Relaxed structures: Pm-3m AuZn(110) on Fm-3m Cu(111)

4 cells of AuZn(110) on 10 of Cu(111), with [1-10] along [1-21]; the film is strained by +0.5% and −1.6% in the plane and +0.5% along its normal. The learned potential PET-MAD placed the film on the substrate, for up to three pairs of terminations. DFT then relaxed up to 6 Å on each side of the interface, with the rest of the substrate held and the rest of the film rigid, and the same atoms of each slab alone.

The interface (24 Au, 60 Cu and 24 Zn atoms), relaxed in r2SCAN+rVV10:
108
Lattice="0 4.3716 0 -12.6197 0 0 0 0 38.4" pbc="T T F"
Cu -11.357 0.724 7.461
Cu -8.833 0.724 7.461
Cu -6.309 0.724 7.461
Cu -3.785 0.724 7.461
Cu -1.261 0.724 7.461
Cu -10.095 2.909 7.461
Cu -7.571 2.909 7.461
Cu -5.047 2.909 7.461
Cu -2.523 2.909 7.461
Cu 0.001 2.909 7.461
Cu -10.096 1.452 9.488
Cu -7.572 1.452 9.488
Cu -5.048 1.452 9.488
Cu -2.524 1.452 9.488
Cu 0 1.452 9.488
Cu -11.358 3.638 9.488
Cu -8.834 3.638 9.488
Cu -6.31 3.638 9.488
Cu -3.786 3.638 9.488
Cu -1.262 3.638 9.488
Cu -12.615 0.002 11.521
Cu -10.091 0.002 11.521
Cu -7.567 0.002 11.521
Cu -5.043 0.002 11.521
Cu -2.519 0.002 11.521
Cu -11.353 2.188 11.521
Cu -8.829 2.188 11.521
Cu -6.305 2.188 11.521
Cu -3.781 2.188 11.521
Cu -1.257 2.188 11.521
Cu -11.353 0.736 13.561
Cu -8.835 0.735 13.56
Cu -6.306 0.723 13.57
Cu -3.778 0.725 13.569
Cu -1.25 0.736 13.56
Cu -12.61 2.924 13.556
Cu -10.096 2.924 13.556
Cu -7.571 2.917 13.567
Cu -5.042 2.908 13.576
Cu -2.514 2.919 13.565
Cu -7.58 1.446 15.6
Cu -5.041 1.409 15.618
Cu -12.6 1.505 15.602
Cu -10.106 1.501 15.599
Cu -2.501 1.456 15.597
Cu -6.308 3.604 15.621
Cu -3.774 3.611 15.617
Cu -11.354 3.693 15.61
Cu -8.847 3.664 15.596
Cu -1.236 3.671 15.596
Cu -10.079 0.11 17.642
Cu -8.823 2.23 17.616
Cu -1.262 2.254 17.622
Cu -7.562 4.323 17.629
Cu -2.524 4.348 17.62
Cu -0.005 0.124 17.653
Cu -6.308 2.073 17.664
Cu -3.776 2.089 17.652
Cu -11.35 2.333 17.671
Cu -5.041 4.237 17.687
Zn -9.744 3.221 19.747
Zn -0.246 3.205 19.749
Zn -6.558 3.374 19.756
Zn -3.434 3.359 19.752
Au -11.306 0.996 19.903
Au -8.152 1.118 19.897
Au -1.835 1.092 19.894
Au -4.997 1.213 19.92
Au -11.304 3.275 21.991
Au -8.151 3.301 21.969
Au -4.994 3.323 21.999
Au -1.838 3.295 21.967
Zn -9.726 1.103 22.097
Zn -6.578 1.123 22.101
Zn -3.41 1.12 22.098
Zn -0.264 1.101 22.098
Zn -9.724 3.409 24.235
Zn -6.576 3.401 24.236
Zn -3.41 3.401 24.236
Zn -0.265 3.409 24.235
Au -11.303 1.227 24.295
Au -8.15 1.221 24.296
Au -4.993 1.215 24.295
Au -1.838 1.223 24.295
Zn -9.726 1.22 26.493
Zn -6.571 1.22 26.493
Zn -3.416 1.22 26.493
Zn -0.261 1.22 26.493
Au -11.304 3.405 26.493
Au -8.149 3.405 26.493
Au -4.994 3.405 26.493
Au -1.839 3.405 26.493
Au -11.305 1.217 28.684
Au -8.149 1.217 28.684
Au -4.995 1.217 28.684
Au -1.84 1.217 28.684
Zn -9.728 3.405 28.717
Zn -6.573 3.405 28.717
Zn -3.418 3.405 28.717
Zn -0.263 3.405 28.717
Au -11.307 3.401 30.905
Au -8.152 3.401 30.905
Au -4.997 3.401 30.905
Au -1.843 3.401 30.905
Zn -9.729 1.217 31.01
Zn -6.574 1.217 31.01
Zn -3.419 1.217 31.01
Zn -0.264 1.217 31.01

The strained slab of Pm-3m AuZn(110) alone (24 Au and 24 Zn atoms), relaxed in r2SCAN+rVV10:
48
Lattice="0 4.3716 0 -12.6197 0 0 0 0 25.6" pbc="T T F"
Zn -9.723 3.418 7.174
Zn -6.57 3.417 7.18
Zn -3.416 3.418 7.174
Zn -0.258 3.418 7.186
Au -11.301 1.231 7.282
Au -8.149 1.23 7.282
Au -4.992 1.23 7.282
Au -1.843 1.229 7.284
Zn -9.725 1.231 9.466
Zn -6.571 1.23 9.465
Zn -3.418 1.23 9.469
Zn -0.262 1.23 9.459
Au -11.303 3.414 9.525
Au -8.152 3.414 9.522
Au -4.993 3.414 9.519
Au -1.84 3.414 9.522
Au -11.303 1.225 11.693
Au -8.146 1.225 11.696
Au -4.991 1.224 11.695
Au -1.832 1.226 11.693
Zn -9.723 3.413 11.719
Zn -6.568 3.412 11.714
Zn -3.415 3.412 11.718
Zn -0.261 3.412 11.718
Zn -9.721 1.235 13.909
Zn -6.566 1.235 13.909
Zn -3.411 1.235 13.909
Zn -0.256 1.235 13.909
Au -11.299 3.421 13.909
Au -8.144 3.421 13.909
Au -4.989 3.421 13.909
Au -1.834 3.421 13.909
Au -11.3 1.233 16.1
Au -8.145 1.233 16.1
Au -4.99 1.233 16.1
Au -1.835 1.233 16.1
Zn -9.723 3.421 16.134
Zn -6.568 3.421 16.134
Zn -3.413 3.421 16.134
Zn -0.258 3.421 16.134
Au -11.302 3.417 18.322
Au -8.147 3.417 18.322
Au -4.992 3.417 18.322
Au -1.837 3.417 18.322
Zn -9.724 1.233 18.426
Zn -6.569 1.233 18.426
Zn -3.414 1.233 18.426
Zn -0.259 1.233 18.426
